Relaxed structures from a DFT study of the reaction SiH3CH3(g) → SiH2CH3* + H* (dissociative adsorption) at the two atoms of one dimer (bare Si and bare Si) on clean Si(001)-2×1, strained by −1.5% in its plane

They can include metastable forms and reference structures, such as a clean host or a free molecule. Learned potentials proposed many of the starting structures, and made any amorphous part.

A slab (CH38Si113), relaxed in r2SCAN+rVV10 with the first 64 atoms held:
152
Lattice="15.1441 0 0 0 15.1441 0 0 0 27.5" pbc="T T F"
H 1.893 0.771 6
H 5.679 0.771 6
H 9.465 0.771 6
H 13.251 0.771 6
H 1.893 3.015 6
H 5.679 3.015 6
H 9.465 3.015 6
H 13.251 3.015 6
H 1.893 4.557 6
H 5.679 4.557 6
H 9.465 4.557 6
H 13.251 4.557 6
H 1.893 6.801 6
H 5.679 6.801 6
H 9.465 6.801 6
H 13.251 6.801 6
H 1.893 8.343 6
H 5.679 8.343 6
H 9.465 8.343 6
H 13.251 8.343 6
H 1.893 10.587 6
H 5.679 10.587 6
H 9.465 10.587 6
H 13.251 10.587 6
H 1.893 12.129 6
H 5.679 12.129 6
H 9.465 12.129 6
H 13.251 12.129 6
H 1.893 14.373 6
H 5.679 14.373 6
H 9.465 14.373 6
H 13.251 14.373 6
Si 1.893 1.893 6.98
Si 5.679 1.893 6.98
Si 9.465 1.893 6.98
Si 13.251 1.893 6.98
Si 1.893 5.679 6.98
Si 5.679 5.679 6.98
Si 9.465 5.679 6.98
Si 13.251 5.679 6.98
Si 1.893 9.465 6.98
Si 5.679 9.465 6.98
Si 9.465 9.465 6.98
Si 13.251 9.465 6.98
Si 1.893 13.251 6.98
Si 5.679 13.251 6.98
Si 9.465 13.251 6.98
Si 13.251 13.251 6.98
Si 0 1.893 8.354
Si 3.786 1.893 8.354
Si 7.572 1.893 8.354
Si 11.358 1.893 8.354
Si 0 5.679 8.354
Si 3.786 5.679 8.354
Si 7.572 5.679 8.354
Si 11.358 5.679 8.354
Si 0 9.465 8.354
Si 3.786 9.465 8.354
Si 7.572 9.465 8.354
Si 11.358 9.465 8.354
Si 0 13.251 8.354
Si 3.786 13.251 8.354
Si 7.572 13.251 8.354
Si 11.358 13.251 8.354
Si 3.85 -0.001 9.724
Si 11.419 0 9.728
Si 15.124 0 9.727
Si 3.804 3.786 9.724
Si 7.509 3.787 9.723
Si 11.375 3.786 9.725
Si 15.079 3.787 9.726
Si 3.851 7.573 9.724
Si 7.559 7.573 9.725
Si 11.419 7.571 9.728
Si 15.124 7.571 9.728
Si 3.804 11.358 9.726
Si 7.51 11.359 9.726
Si 11.375 11.358 9.725
Si 15.079 11.358 9.725
Si 7.555 15.142 9.723
Si 1.92 0 11
Si 9.488 -0.001 11.004
Si 1.865 3.786 11
Si 9.437 3.786 10.998
Si 1.922 7.573 11
Si 9.492 7.567 11.01
Si 1.864 11.358 11.001
Si 9.439 11.358 11.004
Si 13.277 0.003 11.198
Si 5.65 3.786 11.189
Si 13.221 3.787 11.195
Si 5.712 7.575 11.189
Si 13.278 7.569 11.199
Si 5.651 11.359 11.194
Si 13.22 11.359 11.194
Si 5.71 15.141 11.188
Si 1.895 1.893 12.346
Si 9.461 1.892 12.338
Si 1.9 5.679 12.345
Si 9.469 5.673 12.349
Si 1.893 9.465 12.347
Si 9.465 9.465 12.349
Si 1.893 13.251 12.347
Si 9.467 13.25 12.351
Si 5.691 1.889 12.602
Si 13.244 1.898 12.619
Si 5.693 5.683 12.603
Si 13.246 5.674 12.622
Si 5.683 9.466 12.611
Si 13.249 9.466 12.614
Si 5.684 13.252 12.613
Si 13.249 13.252 12.615
Si 3.703 1.774 13.877
Si 11.234 1.801 13.867
Si 0.097 2.001 13.887
Si 7.672 2.019 13.885
Si 0.102 5.563 13.887
Si 7.673 5.552 13.887
Si 3.706 5.804 13.879
Si 11.243 5.774 13.887
Si 3.692 9.357 13.887
Si 11.261 9.358 13.892
Si 0.096 9.576 13.89
Si 7.67 9.578 13.892
Si 0.095 13.134 13.89
Si 7.672 13.142 13.894
Si 3.692 13.366 13.889
Si 11.263 13.371 13.898
Si 8.56 0.012 14.62
Si 2.841 3.789 14.609
Si 0.991 7.571 14.625
Si 8.553 7.564 14.618
Si 2.798 11.361 14.628
Si 10.369 11.364 14.634
Si 0.989 15.14 14.625
Si 10.429 3.783 14.809
Si 3.204 0.003 15.384
Si 10.773 0.022 15.374
Si 0.633 3.781 15.368
Si 8.109 3.785 15.422
Si 3.206 7.575 15.383
Si 10.764 7.569 15.371
Si 0.583 11.355 15.39
Si 8.154 11.359 15.391
H 13.089 2.572 16.53
H 10.998 3.781 16.47
H 13.358 5.647 16.652
Si 12.286 3.533 17.314
C 13.06 5.188 17.596
H 12.369 5.861 18.104
H 13.958 5.068 18.208
H 11.719 2.909 18.53

A slab (CH38Si113), relaxed in r2SCAN+rVV10 with the first 64 atoms held:
152
Lattice="15.1441 0 0 0 15.1441 0 0 0 27.5" pbc="T T F"
H 1.893 0.771 6
H 5.679 0.771 6
H 9.465 0.771 6
H 13.251 0.771 6
H 1.893 3.015 6
H 5.679 3.015 6
H 9.465 3.015 6
H 13.251 3.015 6
H 1.893 4.557 6
H 5.679 4.557 6
H 9.465 4.557 6
H 13.251 4.557 6
H 1.893 6.801 6
H 5.679 6.801 6
H 9.465 6.801 6
H 13.251 6.801 6
H 1.893 8.343 6
H 5.679 8.343 6
H 9.465 8.343 6
H 13.251 8.343 6
H 1.893 10.587 6
H 5.679 10.587 6
H 9.465 10.587 6
H 13.251 10.587 6
H 1.893 12.129 6
H 5.679 12.129 6
H 9.465 12.129 6
H 13.251 12.129 6
H 1.893 14.373 6
H 5.679 14.373 6
H 9.465 14.373 6
H 13.251 14.373 6
Si 1.893 1.893 6.98
Si 5.679 1.893 6.98
Si 9.465 1.893 6.98
Si 13.251 1.893 6.98
Si 1.893 5.679 6.98
Si 5.679 5.679 6.98
Si 9.465 5.679 6.98
Si 13.251 5.679 6.98
Si 1.893 9.465 6.98
Si 5.679 9.465 6.98
Si 9.465 9.465 6.98
Si 13.251 9.465 6.98
Si 1.893 13.251 6.98
Si 5.679 13.251 6.98
Si 9.465 13.251 6.98
Si 13.251 13.251 6.98
Si 0 1.893 8.354
Si 3.786 1.893 8.354
Si 7.572 1.893 8.354
Si 11.358 1.893 8.354
Si 0 5.679 8.354
Si 3.786 5.679 8.354
Si 7.572 5.679 8.354
Si 11.358 5.679 8.354
Si 0 9.465 8.354
Si 3.786 9.465 8.354
Si 7.572 9.465 8.354
Si 11.358 9.465 8.354
Si 0 13.251 8.354
Si 3.786 13.251 8.354
Si 7.572 13.251 8.354
Si 11.358 13.251 8.354
Si 3.849 -0.001 9.724
Si 7.555 0 9.724
Si 11.42 -0.001 9.726
Si 15.125 0 9.726
Si 3.804 3.786 9.726
Si 7.512 3.787 9.727
Si 11.377 3.785 9.725
Si 15.079 3.787 9.726
Si 3.85 7.572 9.724
Si 7.557 7.572 9.725
Si 11.423 7.572 9.724
Si 15.126 7.572 9.726
Si 3.804 11.358 9.726
Si 7.512 11.358 9.727
Si 11.375 11.36 9.725
Si 15.079 11.359 9.726
Si 1.92 -0.001 11.001
Si 1.865 3.787 11.002
Si 9.443 3.788 11.005
Si 1.921 7.572 11
Si 9.495 7.57 10.999
Si 1.864 11.358 11.001
Si 9.441 11.357 11.005
Si 9.491 15.141 11.003
Si 13.278 0.001 11.196
Si 5.651 3.788 11.193
Si 13.22 3.789 11.196
Si 5.709 7.571 11.191
Si 13.28 7.573 11.194
Si 5.651 11.357 11.193
Si 13.22 11.36 11.194
Si 5.708 15.142 11.191
Si 1.891 1.892 12.346
Si 9.464 1.891 12.344
Si 1.891 5.68 12.348
Si 9.467 5.678 12.346
Si 1.891 9.465 12.346
Si 9.466 9.463 12.34
Si 1.892 13.251 12.347
Si 9.462 13.25 12.352
Si 5.677 1.891 12.606
Si 13.246 1.895 12.615
Si 5.684 5.681 12.614
Si 13.239 5.681 12.617
Si 5.684 9.463 12.611
Si 13.241 9.467 12.61
Si 5.679 13.25 12.612
Si 13.245 13.252 12.616
Si 3.69 1.782 13.886
Si 11.255 1.789 13.891
Si 0.094 2.004 13.89
Si 7.665 1.994 13.88
Si 0.09 5.566 13.888
Si 7.687 5.575 13.87
Si 3.693 5.796 13.888
Si 11.253 5.815 13.901
Si 11.253 9.348 13.888
Si 3.692 9.36 13.884
Si 0.09 9.579 13.885
Si 7.687 9.56 13.864
Si 0.094 13.139 13.889
Si 7.664 13.129 13.896
Si 3.691 13.367 13.89
Si 11.256 13.367 13.898
Si 0.99 -0.001 14.628
Si 2.801 3.79 14.623
Si 10.364 3.801 14.62
Si 0.976 7.573 14.627
Si 2.796 11.363 14.626
Si 10.363 11.355 14.623
Si 8.554 15.136 14.631
Si 8.478 7.569 14.801
Si 3.205 0.004 15.388
Si 10.768 0.007 15.389
Si 0.588 3.786 15.384
Si 8.147 3.781 15.363
Si 3.194 7.58 15.378
Si 10.791 7.588 15.426
Si 8.147 11.336 15.374
Si 0.582 11.357 15.385
H 7.581 7.703 16.297
H 5.838 5.462 17.244
H 8.79 6.089 17.673
Si 7.659 7.034 17.709
H 5.196 6.98 17.898
C 6.005 6.253 17.978
H 7.953 8.206 18.562
H 5.974 5.802 18.973

A slab (CH38Si113), relaxed in r2SCAN+rVV10 with the first 64 atoms held:
152
Lattice="15.1441 0 0 0 15.1441 0 0 0 27.5" pbc="T T F"
H 1.893 0.771 6
H 5.679 0.771 6
H 9.465 0.771 6
H 13.251 0.771 6
H 1.893 3.015 6
H 5.679 3.015 6
H 9.465 3.015 6
H 13.251 3.015 6
H 1.893 4.557 6
H 5.679 4.557 6
H 9.465 4.557 6
H 13.251 4.557 6
H 1.893 6.801 6
H 5.679 6.801 6
H 9.465 6.801 6
H 13.251 6.801 6
H 1.893 8.343 6
H 5.679 8.343 6
H 9.465 8.343 6
H 13.251 8.343 6
H 1.893 10.587 6
H 5.679 10.587 6
H 9.465 10.587 6
H 13.251 10.587 6
H 1.893 12.129 6
H 5.679 12.129 6
H 9.465 12.129 6
H 13.251 12.129 6
H 1.893 14.373 6
H 5.679 14.373 6
H 9.465 14.373 6
H 13.251 14.373 6
Si 1.893 1.893 6.98
Si 5.679 1.893 6.98
Si 9.465 1.893 6.98
Si 13.251 1.893 6.98
Si 1.893 5.679 6.98
Si 5.679 5.679 6.98
Si 9.465 5.679 6.98
Si 13.251 5.679 6.98
Si 1.893 9.465 6.98
Si 5.679 9.465 6.98
Si 9.465 9.465 6.98
Si 13.251 9.465 6.98
Si 1.893 13.251 6.98
Si 5.679 13.251 6.98
Si 9.465 13.251 6.98
Si 13.251 13.251 6.98
Si 0 1.893 8.354
Si 3.786 1.893 8.354
Si 7.572 1.893 8.354
Si 11.358 1.893 8.354
Si 0 5.679 8.354
Si 3.786 5.679 8.354
Si 7.572 5.679 8.354
Si 11.358 5.679 8.354
Si 0 9.465 8.354
Si 3.786 9.465 8.354
Si 7.572 9.465 8.354
Si 11.358 9.465 8.354
Si 0 13.251 8.354
Si 3.786 13.251 8.354
Si 7.572 13.251 8.354
Si 11.358 13.251 8.354
Si 3.849 0 9.724
Si 7.556 0 9.724
Si 11.419 0 9.728
Si 15.123 0 9.727
Si 3.803 3.786 9.725
Si 7.512 3.787 9.726
Si 11.378 3.784 9.725
Si 15.079 3.786 9.727
Si 3.85 7.572 9.723
Si 7.556 7.572 9.723
Si 11.424 7.572 9.724
Si 15.125 7.572 9.727
Si 3.803 11.358 9.725
Si 7.512 11.358 9.726
Si 11.378 11.36 9.725
Si 15.079 11.358 9.727
Si 1.919 0 11
Si 9.49 0 11.006
Si 1.865 3.787 11.003
Si 9.443 3.785 11.002
Si 1.921 7.572 11
Si 9.495 7.572 10.997
Si 1.865 11.357 11.003
Si 9.443 11.359 11.002
Si 5.708 0 11.19
Si 13.277 0 11.199
Si 5.65 3.787 11.191
Si 13.221 3.787 11.197
Si 5.708 7.572 11.188
Si 13.279 7.572 11.197
Si 5.65 11.357 11.191
Si 13.22 11.357 11.198
Si 1.891 1.892 12.347
Si 1.892 5.681 12.348
Si 9.467 5.677 12.337
Si 1.893 9.463 12.349
Si 9.467 9.466 12.337
Si 1.891 13.252 12.347
Si 9.461 1.894 12.351
Si 9.461 13.25 12.35
Si 5.678 1.893 12.607
Si 13.245 1.894 12.619
Si 5.683 5.681 12.608
Si 13.241 5.68 12.619
Si 5.683 9.463 12.607
Si 13.24 9.465 12.618
Si 13.244 13.25 12.62
Si 5.678 13.252 12.607
Si 3.691 1.78 13.886
Si 11.252 1.787 13.898
Si 0.095 2.003 13.892
Si 7.661 2.007 13.891
Si 0.094 5.567 13.891
Si 7.686 5.576 13.858
Si 3.695 5.794 13.886
Si 11.248 5.804 13.896
Si 11.248 9.344 13.895
Si 3.696 9.353 13.886
Si 0.093 9.575 13.891
Si 7.686 9.567 13.857
Si 0.095 13.139 13.892
Si 7.661 13.136 13.891
Si 3.692 13.368 13.886
Si 11.252 13.359 13.899
Si 0.993 -0.001 14.629
Si 8.548 -0.001 14.632
Si 2.804 3.788 14.622
Si 10.352 3.796 14.624
Si 0.987 7.571 14.634
Si 2.806 11.36 14.621
Si 10.35 11.35 14.625
Si 8.471 7.571 14.784
Si 3.209 0.002 15.389
Si 10.761 0.001 15.389
Si 0.594 3.786 15.385
Si 8.135 3.801 15.374
Si 3.208 7.573 15.387
Si 10.78 7.574 15.421
Si 8.132 11.342 15.374
Si 0.596 11.356 15.384
H 7.535 7.577 16.251
Si 7.872 7.556 17.777
H 8.669 6.331 17.98
H 8.655 8.785 18.011
H 5.633 6.651 18.26
H 5.62 8.419 18.282
C 6.194 7.536 18.564
H 6.297 7.523 19.652
